Relaxed structures from a DFT study of interstitial N at the metastable form of the coincidence interface of C54 TiSi2(001) with N-terminated TiN(111)

They can include metastable forms and reference structures, such as a clean host or a free molecule. Learned potentials proposed many of the starting structures, and made any amorphous part.

A slab (N77Si80Ti97, net moment 1.5 μB), relaxed in r2SCAN with the first 59 atoms held:
254
Lattice="11.873 4.1324 0 2.3153 12.3972 0 0 0 33.23" pbc="T T F"
Ti 6.681 12.847 12.448
Ti 1.513 0.639 12.522
Ti 5.979 2.877 12.541
Ti 7.616 5.262 12.514
Ti 4.733 5.464 12.549
Ti 12.098 7.407 12.549
Ti 9.21 7.651 12.517
Ti 6.356 7.856 12.505
Ti 3.435 8.077 12.505
Ti 7.928 10.238 12.548
Ti 5.11 10.427 12.481
Ti 3.102 3.053 12.57
Ti 10.534 5.026 12.566
Ti 1.791 5.681 12.616
Ti 10.799 10.035 12.579
Ti 2.23 10.663 12.608
Ti 12.423 12.433 12.615
Ti 9.538 12.677 12.582
Ti 11.206 15.053 12.567
N 4.486 2.087 13.59
N 1.609 2.26 13.645
N 10.602 6.675 13.614
N 7.726 6.929 13.596
N 1.984 7.333 13.628
N 6.113 4.529 13.705
N 6.452 9.472 13.668
N 5.291 12.108 13.702
N 9.004 4.4 13.827
N 9.258 9.31 13.815
N 3.703 9.65 13.781
N 10.833 11.763 13.75
N 7.948 11.984 13.769
N 2.391 12.278 13.806
N 9.711 14.342 13.759
N 12.093 9.033 13.856
N 12.606 14.183 13.867
N 3.217 4.712 14.22
N 4.814 7.095 14.188
Si 4.128 8.533 15.147
Ti 4.155 11.219 15.131
Si 6.618 12.36 15.052
Ti 9.077 11.016 15.167
Si 8.97 5.514 15.3
Ti 6.744 7.011 15.324
Ti 11.276 15.274 15.314
Si 1.839 1.852 15.378
Ti 4.311 2.91 15.352
Si 6.627 4.293 15.409
Si 4.253 5.746 15.351
Ti 11.431 7.12 15.373
Si 9.136 8.355 15.383
Si 6.536 9.832 15.397
Si 11.361 12.067 15.446
Si 13.204 13.62 15.448
Si 9.004 14.188 15.393
Si 11.645 4.557 15.455
Ti 1.834 7.019 15.526
Si 11.561 9.672 15.485
Si 1.997 4.238 15.583
N 4.492 2.131 6.512
N 1.606 2.35 6.52
N 8.991 4.295 6.523
N 6.107 4.516 6.523
N 3.222 4.738 6.53
N 10.604 6.695 6.522
N 7.722 6.906 6.512
N 4.834 7.121 6.518
N 1.954 7.342 6.543
N 12.217 9.093 6.538
N 9.342 9.304 6.518
N 6.455 9.517 6.503
N 3.566 9.732 6.517
N 10.96 11.694 6.539
N 8.079 11.915 6.509
N 5.188 12.133 6.5
N 2.306 12.348 6.519
N 12.568 14.083 6.536
N 9.697 14.304 6.526
Ti 2.987 1.401 7.331
Ti 11.981 5.747 7.349
Ti 9.1 5.964 7.343
Ti 6.218 6.186 7.341
Ti 7.836 8.576 7.332
Ti 4.951 8.792 7.333
Ti 9.45 10.969 7.347
Ti 6.569 11.188 7.317
Ti 3.688 11.401 7.332
Ti 8.185 13.583 7.337
Ti 7.484 3.575 7.351
Ti 4.6 3.794 7.351
Ti 1.721 4.011 7.361
Ti 3.334 6.402 7.363
Ti 10.717 8.356 7.354
Ti 2.071 9.008 7.37
Ti 12.329 10.752 7.383
Ti 11.067 13.358 7.368
Ti 12.682 15.75 7.355
N 1.493 0.676 8.874
N 5.998 2.849 8.875
N 3.106 3.077 8.881
N 10.495 5.024 8.886
N 7.62 5.236 8.879
N 4.72 5.457 8.894
N 1.838 5.677 8.906
N 12.101 7.426 8.886
N 9.222 7.636 8.881
N 6.335 7.842 8.867
N 3.453 8.063 8.886
N 10.834 10.031 8.91
N 7.962 10.245 8.867
N 5.07 10.464 8.858
N 2.19 10.673 8.89
N 12.447 12.419 8.912
N 9.579 12.639 8.891
N 6.693 12.863 8.865
N 11.199 15.027 8.9
Ti 4.495 2.157 10.019
Ti 1.605 2.348 10.043
Ti 9 4.295 10.034
Ti 10.61 6.687 10.038
Ti 7.711 6.893 10.024
Ti 4.83 7.116 10.024
Ti 9.339 9.3 10.03
Ti 6.451 9.513 10.016
Ti 3.571 9.724 10.036
Ti 8.079 11.911 10.008
Ti 5.183 12.124 9.986
Ti 9.697 14.315 10.037
Ti 6.108 4.52 10.069
Ti 3.227 4.74 10.069
Ti 1.955 7.326 10.096
Ti 12.222 9.088 10.065
Ti 10.96 11.697 10.091
Ti 2.311 12.333 10.059
Ti 12.584 14.076 10.069
N 6.578 11.177 11.229
N 2.993 1.411 11.26
N 7.504 3.576 11.298
N 4.599 3.806 11.309
N 1.727 4.014 11.32
N 12.001 5.738 11.29
N 9.12 5.966 11.294
N 6.207 6.178 11.291
N 3.331 6.39 11.328
N 10.719 8.375 11.299
N 7.827 8.576 11.267
N 4.96 8.772 11.255
N 2.068 9.005 11.328
N 9.433 10.984 11.323
N 3.706 11.385 11.295
N 11.064 13.375 11.332
N 8.193 13.595 11.264
N 12.706 15.745 11.327
N 12.322 10.753 11.353
Ti 3.028 9.067 17.396
Ti 7.823 9.08 17.438
Si 7.786 11.81 17.413
Ti 5.475 13.245 17.374
Ti 10.169 13.199 17.423
Si 7.793 3.542 17.534
Ti 10.216 4.948 17.472
Ti 5.463 5 17.475
Si 7.916 6.378 17.547
Si 5.431 7.725 17.492
Si 10.21 10.442 17.529
Si 5.454 10.572 17.485
Si 3 11.777 17.478
Si 12.577 14.668 17.537
Si 5.498 2.248 17.563
Si 0.779 2.263 17.617
Si 3.124 3.589 17.591
Si 3.153 6.349 17.561
Si 10.188 7.659 17.583
Ti 12.633 9.094 17.646
Si 12.51 11.774 17.699
Si 3.119 2.185 19.634
Si 5.431 3.584 19.629
Si 5.51 6.39 19.62
Si 7.835 7.701 19.634
Ti 5.457 9.107 19.623
Si 3.116 10.47 19.627
Si 7.865 10.502 19.599
Si 5.389 11.842 19.612
Si 10.149 11.832 19.633
Ti 7.802 13.214 19.621
Si 10.238 14.592 19.622
Ti 0.729 0.785 19.658
Si 0.709 3.542 19.726
Si 10.173 3.573 19.683
Ti 7.86 4.946 19.654
Ti 3.086 4.991 19.684
Si 10.261 6.331 19.663
Si 3.026 7.726 19.656
Ti 10.22 9.091 19.679
Ti 12.561 13.248 19.708
Si 12.618 10.491 19.757
Ti 6.655 2.893 21.708
Ti 1.928 2.872 21.83
Si 4.293 4.303 21.768
Si 9.054 4.264 21.835
Si 6.645 5.639 21.759
Si 11.382 5.58 21.807
Ti 4.285 6.996 21.77
Ti 9.047 7.018 21.803
Si 6.7 8.411 21.768
Si 11.42 8.415 21.805
Si 4.257 9.775 21.768
Si 8.966 9.758 21.778
Ti 6.634 11.162 21.771
Ti 11.35 11.17 21.813
Si 4.296 12.564 21.809
Si 9.007 12.575 21.776
Si 6.581 13.877 21.774
Ti 13.773 15.286 21.794
Si 1.896 5.65 21.88
Si 1.907 8.415 21.879
Si 11.338 13.905 21.869
Si 6.677 4.286 23.774
Si 4.361 8.368 23.782
Si 8.954 14.021 23.85
Ti 4.23 2.964 23.878
Si 1.703 4.298 23.928
Si 4.508 5.557 23.928
Ti 11.366 6.988 23.89
Si 6.872 9.729 23.885
Si 11.413 9.728 23.932
Ti 4.286 11.117 23.938
Ti 9.097 11.163 23.946
Si 11.526 4.319 23.968
Si 8.972 5.635 23.965
Ti 6.713 7.051 23.959
Si 9.051 8.385 23.991
Si 11.417 12.516 23.984
Si 6.431 12.623 23.978
Si 13.642 14.013 23.963
Si 1.917 1.482 24.07
Ti 1.958 7.03 24.072
Ti 11.348 15.296 24.072
Si 3.097 4.898 25.692
Si 3.197 9.037 25.663
Si 7.353 13.874 25.823
Si 5.663 9.05 25.888
Ti 7.523 4.732 26.023
Ti 10.258 5.06 26.026
Si 10.579 8.072 26.045
Ti 7.288 11.248 25.987
Ti 9.866 13.168 25.983
Si 2.868 2.553 26.121
Si 8.488 7.063 26.118
Si 10.876 10.683 26.106
N 9.177 11.228 26.085
Ti 12.574 13.11 26.11
Si 6.178 6.869 26.621
Si 11.352 15.231 26.747

A slab (N76Si80Ti97, net moment 2.9 μB), relaxed in r2SCAN with the first 59 atoms held:
253
Lattice="11.873 4.1324 0 2.3153 12.3972 0 0 0 33.23" pbc="T T F"
Ti 6.681 12.847 12.448
Ti 1.513 0.639 12.522
Ti 5.979 2.877 12.541
Ti 7.616 5.262 12.514
Ti 4.733 5.464 12.549
Ti 12.098 7.407 12.549
Ti 9.21 7.651 12.517
Ti 6.356 7.856 12.505
Ti 3.435 8.077 12.505
Ti 7.928 10.238 12.548
Ti 5.11 10.427 12.481
Ti 3.102 3.053 12.57
Ti 10.534 5.026 12.566
Ti 1.791 5.681 12.616
Ti 10.799 10.035 12.579
Ti 2.23 10.663 12.608
Ti 12.423 12.433 12.615
Ti 9.538 12.677 12.582
Ti 11.206 15.053 12.567
N 4.486 2.087 13.59
N 1.609 2.26 13.645
N 10.602 6.675 13.614
N 7.726 6.929 13.596
N 1.984 7.333 13.628
N 6.113 4.529 13.705
N 6.452 9.472 13.668
N 5.291 12.108 13.702
N 9.004 4.4 13.827
N 9.258 9.31 13.815
N 3.703 9.65 13.781
N 10.833 11.763 13.75
N 7.948 11.984 13.769
N 2.391 12.278 13.806
N 9.711 14.342 13.759
N 12.093 9.033 13.856
N 12.606 14.183 13.867
N 3.217 4.712 14.22
N 4.814 7.095 14.188
Si 4.128 8.533 15.147
Ti 4.155 11.219 15.131
Si 6.618 12.36 15.052
Ti 9.077 11.016 15.167
Si 8.97 5.514 15.3
Ti 6.744 7.011 15.324
Ti 11.276 15.274 15.314
Si 1.839 1.852 15.378
Ti 4.311 2.91 15.352
Si 6.627 4.293 15.409
Si 4.253 5.746 15.351
Ti 11.431 7.12 15.373
Si 9.136 8.355 15.383
Si 6.536 9.832 15.397
Si 11.361 12.067 15.446
Si 13.204 13.62 15.448
Si 9.004 14.188 15.393
Si 11.645 4.557 15.455
Ti 1.834 7.019 15.526
Si 11.561 9.672 15.485
Si 1.997 4.238 15.583
N 4.492 2.131 6.512
N 1.606 2.35 6.52
N 8.991 4.295 6.523
N 6.107 4.516 6.523
N 3.222 4.738 6.53
N 10.604 6.695 6.522
N 7.722 6.906 6.512
N 4.834 7.121 6.518
N 1.954 7.342 6.543
N 12.217 9.093 6.538
N 9.342 9.304 6.518
N 6.456 9.517 6.503
N 3.566 9.732 6.517
N 10.96 11.694 6.539
N 8.079 11.915 6.509
N 5.188 12.133 6.5
N 2.306 12.348 6.519
N 12.568 14.083 6.536
N 9.697 14.304 6.526
Ti 2.987 1.402 7.331
Ti 11.981 5.747 7.349
Ti 9.1 5.964 7.343
Ti 6.218 6.186 7.341
Ti 7.837 8.576 7.332
Ti 4.951 8.792 7.333
Ti 9.45 10.969 7.347
Ti 6.569 11.188 7.317
Ti 3.688 11.401 7.332
Ti 8.185 13.583 7.337
Ti 7.484 3.575 7.351
Ti 4.6 3.794 7.351
Ti 1.721 4.011 7.361
Ti 3.334 6.402 7.363
Ti 10.717 8.356 7.354
Ti 2.071 9.008 7.37
Ti 12.33 10.752 7.383
Ti 11.067 13.358 7.368
Ti 12.682 15.75 7.355
N 1.493 0.676 8.874
N 5.998 2.849 8.875
N 3.106 3.077 8.881
N 10.495 5.024 8.886
N 7.62 5.236 8.879
N 4.72 5.457 8.894
N 1.838 5.677 8.906
N 12.101 7.426 8.885
N 9.222 7.636 8.881
N 6.335 7.842 8.867
N 3.453 8.063 8.886
N 10.834 10.031 8.91
N 7.962 10.245 8.867
N 5.07 10.464 8.858
N 2.19 10.673 8.89
N 12.447 12.419 8.912
N 9.579 12.639 8.891
N 6.693 12.862 8.865
N 11.199 15.027 8.9
Ti 4.495 2.157 10.019
Ti 1.605 2.348 10.043
Ti 9 4.295 10.035
Ti 10.61 6.687 10.038
Ti 7.711 6.892 10.023
Ti 4.83 7.116 10.024
Ti 9.339 9.3 10.03
Ti 6.451 9.513 10.016
Ti 3.571 9.724 10.036
Ti 8.079 11.912 10.008
Ti 5.183 12.124 9.986
Ti 9.697 14.315 10.037
Ti 6.108 4.52 10.069
Ti 3.227 4.74 10.069
Ti 1.955 7.326 10.096
Ti 12.222 9.088 10.065
Ti 10.96 11.697 10.091
Ti 2.311 12.333 10.059
Ti 12.584 14.076 10.069
N 6.578 11.177 11.229
N 2.993 1.411 11.26
N 7.504 3.576 11.298
N 4.599 3.806 11.309
N 1.727 4.014 11.32
N 12.001 5.738 11.29
N 9.12 5.966 11.294
N 6.207 6.178 11.291
N 3.331 6.391 11.328
N 10.719 8.375 11.299
N 7.827 8.576 11.267
N 4.96 8.772 11.255
N 2.068 9.005 11.328
N 9.433 10.984 11.323
N 3.706 11.385 11.295
N 11.063 13.375 11.332
N 8.193 13.594 11.264
N 12.706 15.745 11.327
N 12.322 10.753 11.353
Ti 3.025 9.066 17.398
Ti 7.82 9.077 17.433
Si 7.786 11.811 17.408
Ti 5.475 13.249 17.373
Ti 10.169 13.2 17.423
Si 7.793 3.543 17.531
Ti 10.215 4.949 17.471
Ti 5.461 5 17.476
Si 7.915 6.375 17.543
Si 5.426 7.723 17.489
Si 10.207 10.438 17.529
Si 5.446 10.575 17.476
Si 2.999 11.78 17.477
Si 12.576 14.67 17.536
Si 0.781 2.265 17.623
Si 5.496 2.253 17.561
Si 3.12 3.591 17.597
Si 3.149 6.345 17.566
Si 10.186 7.657 17.584
Ti 12.631 9.091 17.652
Si 12.511 11.769 17.702
Si 3.114 2.188 19.646
Si 5.42 3.586 19.632
Ti 7.854 4.947 19.65
Si 5.503 6.393 19.623
Si 7.83 7.698 19.626
Ti 5.45 9.111 19.61
Si 3.104 10.472 19.623
Si 7.861 10.501 19.58
Si 5.377 11.849 19.595
Si 10.155 11.83 19.628
Ti 7.794 13.217 19.61
Si 10.237 14.594 19.619
Ti 0.719 0.788 19.664
Si 0.702 3.541 19.744
Si 10.169 3.575 19.682
Ti 3.081 4.988 19.698
Si 10.257 6.333 19.668
Si 3.026 7.722 19.662
Ti 10.22 9.087 19.682
Ti 12.559 13.249 19.707
Si 12.618 10.488 19.766
Ti 6.654 2.894 21.7
Si 6.635 5.631 21.75
Si 6.681 8.404 21.743
Ti 6.625 11.165 21.731
Si 9.003 12.595 21.744
Si 4.285 4.283 21.791
Si 9.053 4.272 21.829
Si 11.379 5.603 21.821
Ti 4.28 6.984 21.788
Ti 9.037 7.025 21.8
Si 11.407 8.434 21.831
Si 4.244 9.775 21.75
Si 8.963 9.77 21.761
Ti 11.353 11.178 21.822
Si 4.29 12.56 21.803
Si 6.572 13.862 21.782
Ti 13.77 15.301 21.794
Ti 1.921 2.869 21.855
Si 1.892 5.637 21.906
Si 1.898 8.413 21.881
Si 11.341 13.912 21.87
Si 6.673 4.276 23.762
Si 4.334 8.384 23.772
Si 6.793 9.741 23.823
Ti 9.041 11.207 23.839
Si 8.973 13.993 23.836
Ti 4.248 2.923 23.902
Ti 11.32 7.026 23.918
Ti 6.687 7.053 23.926
Ti 4.246 11.113 23.93
Si 13.629 14.01 23.947
Si 1.683 4.295 23.963
Si 11.518 4.343 23.968
Si 4.501 5.524 23.967
Si 8.956 5.647 23.96
Si 8.987 8.439 23.98
Si 11.426 9.787 23.992
Si 6.456 12.508 23.967
Si 11.393 12.503 24.005
Si 1.933 1.447 24.091
Ti 1.949 7.041 24.083
Ti 11.347 15.312 24.075
Si 3.11 4.81 25.727
Si 3.194 9.056 25.664
Si 7.419 13.668 25.804
Si 5.662 9.027 25.853
Ti 7.596 11.021 25.942
Ti 7.491 4.749 26.014
Ti 10.272 5.139 26.012
Si 10.465 8.235 26.033
Si 10.587 10.816 26.015
Ti 9.958 13.325 26.008
Si 2.956 2.442 26.141
Si 8.43 7.078 26.068
Ti 12.567 13.178 26.11
Si 6.09 6.832 26.558
Si 11.397 15.339 26.76

A slab (N77Si80Ti97, net moment 0.5 μB), relaxed in r2SCAN with the first 59 atoms held:
254
Lattice="11.873 4.1324 0 2.3153 12.3972 0 0 0 33.23" pbc="T T F"
Ti 6.681 12.847 12.448
Ti 1.513 0.639 12.522
Ti 5.979 2.877 12.541
Ti 7.616 5.262 12.514
Ti 4.733 5.464 12.549
Ti 12.098 7.407 12.549
Ti 9.21 7.651 12.517
Ti 6.356 7.856 12.505
Ti 3.435 8.077 12.505
Ti 7.928 10.238 12.548
Ti 5.11 10.427 12.481
Ti 3.102 3.053 12.57
Ti 10.534 5.026 12.566
Ti 1.791 5.681 12.616
Ti 10.799 10.035 12.579
Ti 2.23 10.663 12.608
Ti 12.423 12.433 12.615
Ti 9.538 12.677 12.582
Ti 11.206 15.053 12.567
N 4.486 2.087 13.59
N 1.609 2.26 13.645
N 10.602 6.675 13.614
N 7.726 6.929 13.596
N 1.984 7.333 13.628
N 6.113 4.529 13.705
N 6.452 9.472 13.668
N 5.291 12.108 13.702
N 9.004 4.4 13.827
N 9.258 9.31 13.815
N 3.703 9.65 13.781
N 10.833 11.763 13.75
N 7.948 11.984 13.769
N 2.391 12.278 13.806
N 9.711 14.342 13.759
N 12.093 9.033 13.856
N 12.606 14.183 13.867
N 3.217 4.712 14.22
N 4.814 7.095 14.188
Si 4.128 8.533 15.147
Ti 4.155 11.219 15.131
Si 6.618 12.36 15.052
Ti 9.077 11.016 15.167
Si 8.97 5.514 15.3
Ti 6.744 7.011 15.324
Ti 11.276 15.274 15.314
Si 1.839 1.852 15.378
Ti 4.311 2.91 15.352
Si 6.627 4.293 15.409
Si 4.253 5.746 15.351
Ti 11.431 7.12 15.373
Si 9.136 8.355 15.383
Si 6.536 9.832 15.397
Si 11.361 12.067 15.446
Si 13.204 13.62 15.448
Si 9.004 14.188 15.393
Si 11.645 4.557 15.455
Ti 1.834 7.019 15.526
Si 11.561 9.672 15.485
Si 1.997 4.238 15.583
N 4.492 2.131 6.512
N 1.606 2.35 6.519
N 8.991 4.295 6.523
N 6.107 4.516 6.523
N 3.222 4.738 6.53
N 10.604 6.695 6.522
N 7.722 6.906 6.512
N 4.834 7.121 6.518
N 1.954 7.342 6.543
N 12.217 9.093 6.538
N 9.342 9.304 6.518
N 6.456 9.517 6.503
N 3.566 9.732 6.517
N 10.96 11.694 6.539
N 8.079 11.915 6.509
N 5.188 12.133 6.5
N 2.306 12.348 6.519
N 12.568 14.083 6.536
N 9.697 14.304 6.526
Ti 2.987 1.401 7.331
Ti 11.981 5.747 7.349
Ti 9.1 5.964 7.343
Ti 6.218 6.186 7.342
Ti 7.836 8.576 7.332
Ti 4.951 8.792 7.333
Ti 9.45 10.969 7.347
Ti 6.569 11.188 7.317
Ti 3.688 11.401 7.332
Ti 8.185 13.583 7.337
Ti 7.484 3.576 7.351
Ti 4.6 3.795 7.351
Ti 1.721 4.011 7.361
Ti 3.334 6.402 7.363
Ti 10.717 8.356 7.354
Ti 2.071 9.008 7.37
Ti 12.33 10.752 7.383
Ti 11.067 13.358 7.368
Ti 12.682 15.75 7.356
N 1.493 0.676 8.874
N 5.998 2.849 8.875
N 3.105 3.077 8.881
N 10.494 5.024 8.886
N 7.62 5.236 8.879
N 4.72 5.457 8.894
N 1.838 5.677 8.906
N 12.101 7.426 8.886
N 9.222 7.636 8.881
N 6.335 7.842 8.867
N 3.453 8.063 8.886
N 10.834 10.031 8.911
N 7.962 10.245 8.868
N 5.07 10.464 8.858
N 2.19 10.673 8.89
N 12.447 12.419 8.912
N 9.579 12.639 8.891
N 6.693 12.863 8.865
N 11.199 15.027 8.9
Ti 4.495 2.157 10.019
Ti 1.605 2.348 10.042
Ti 9 4.295 10.035
Ti 10.609 6.686 10.037
Ti 7.711 6.892 10.024
Ti 4.83 7.116 10.023
Ti 9.339 9.3 10.03
Ti 6.451 9.513 10.016
Ti 3.571 9.724 10.036
Ti 8.079 11.912 10.007
Ti 5.182 12.124 9.986
Ti 9.698 14.316 10.037
Ti 6.108 4.52 10.07
Ti 3.227 4.74 10.069
Ti 1.956 7.326 10.096
Ti 12.222 9.089 10.064
Ti 10.96 11.697 10.091
Ti 2.311 12.333 10.06
Ti 12.584 14.076 10.069
N 6.578 11.177 11.228
N 2.992 1.411 11.26
N 7.504 3.575 11.299
N 4.599 3.806 11.309
N 1.728 4.014 11.32
N 12.001 5.738 11.29
N 9.12 5.966 11.294
N 6.206 6.178 11.291
N 3.331 6.391 11.328
N 10.719 8.375 11.299
N 7.827 8.577 11.267
N 4.96 8.772 11.256
N 2.069 9.005 11.328
N 9.433 10.984 11.322
N 3.706 11.385 11.295
N 11.063 13.375 11.332
N 8.192 13.595 11.264
N 12.706 15.745 11.328
N 12.323 10.753 11.353
Ti 3.023 9.069 17.397
Ti 7.817 9.078 17.426
Si 7.783 11.814 17.419
Ti 10.167 13.197 17.431
Ti 5.474 13.252 17.373
Si 7.789 3.533 17.542
Ti 10.212 4.95 17.471
Ti 5.46 4.989 17.486
Si 7.907 6.377 17.546
Si 5.429 7.72 17.483
Si 10.205 10.436 17.53
Si 5.448 10.578 17.464
Si 3.002 11.782 17.471
Si 12.572 14.674 17.534
Si 5.504 2.239 17.58
Si 0.783 2.27 17.614
Si 3.118 3.585 17.596
Si 3.144 6.334 17.566
Si 10.189 7.668 17.579
Ti 12.63 9.09 17.644
Si 12.511 11.769 17.694
Ti 0.721 0.799 19.645
Si 3.138 2.184 19.648
Si 5.499 6.38 19.631
Si 3.029 7.731 19.638
Si 7.806 7.712 19.617
Ti 5.43 9.123 19.587
Si 3.089 10.485 19.628
Si 7.858 10.49 19.576
Si 10.156 11.818 19.632
Si 5.39 11.854 19.574
Si 10.22 14.591 19.641
Si 0.695 3.549 19.733
Si 5.445 3.564 19.662
Si 10.171 3.576 19.679
Ti 7.848 4.949 19.657
Ti 3.105 4.965 19.702
Si 10.25 6.335 19.656
Ti 10.204 9.091 19.689
Si 12.598 10.48 19.743
Ti 7.803 13.202 19.656
Ti 12.553 13.247 19.694
Si 6.59 5.603 21.742
Si 6.667 8.456 21.712
Si 4.218 9.78 21.736
Ti 6.619 11.162 21.702
Si 4.306 12.541 21.744
Si 4.28 1.49 21.834
Ti 1.932 2.878 21.814
Ti 6.688 2.891 21.781
Si 9.094 4.302 21.81
Si 1.883 5.674 21.811
Si 11.359 5.654 21.778
Ti 4.251 7.023 21.766
Ti 9.017 7.048 21.753
Si 1.928 8.439 21.829
Si 11.392 8.446 21.845
Si 8.959 9.766 21.825
Ti 11.352 11.144 21.818
Si 9.041 12.514 21.806
Si 11.312 13.865 21.843
Ti 13.757 15.341 21.821
Si 4.303 4.238 21.852
Ti 6.561 7.02 23.808
Si 4.397 8.424 23.845
Si 1.878 1.351 23.92
Si 1.75 4.383 23.86
Si 4.337 5.643 23.866
Si 8.932 5.692 23.904
Ti 11.404 7.037 23.921
Si 8.76 8.409 23.918
Si 6.65 9.786 23.912
Ti 4.234 11.144 23.887
Si 6.644 12.42 23.893
Si 8.761 13.835 23.883
Si 13.56 14.006 23.943
Si 6.698 4.324 23.983
Ti 1.946 7.04 24.008
Si 11.493 9.748 24.015
Ti 9.037 11.103 24.037
Si 11.592 12.466 23.951
Ti 11.216 15.295 23.973
Ti 4.206 2.908 24.081
Si 11.535 4.375 24.192
Si 10.217 13.113 25.64
Si 10.193 8.653 25.718
Si 3.195 9.24 25.7
Si 1.821 2.915 25.838
Si 2.954 5.207 25.815
N 11.387 4.137 26.02
Si 7.91 6.784 25.955
Si 5.627 10.468 25.985
Ti 5.63 13.211 25.977
Ti 6.429 2.666 26.084
Ti 5.595 5.284 26.079
Ti 10.302 5.725 26.066
Si 5.491 7.888 26.095
Ti 12.607 15.058 26.217
Si 8.162 4.372 26.352
Si 4.095 3.192 26.773
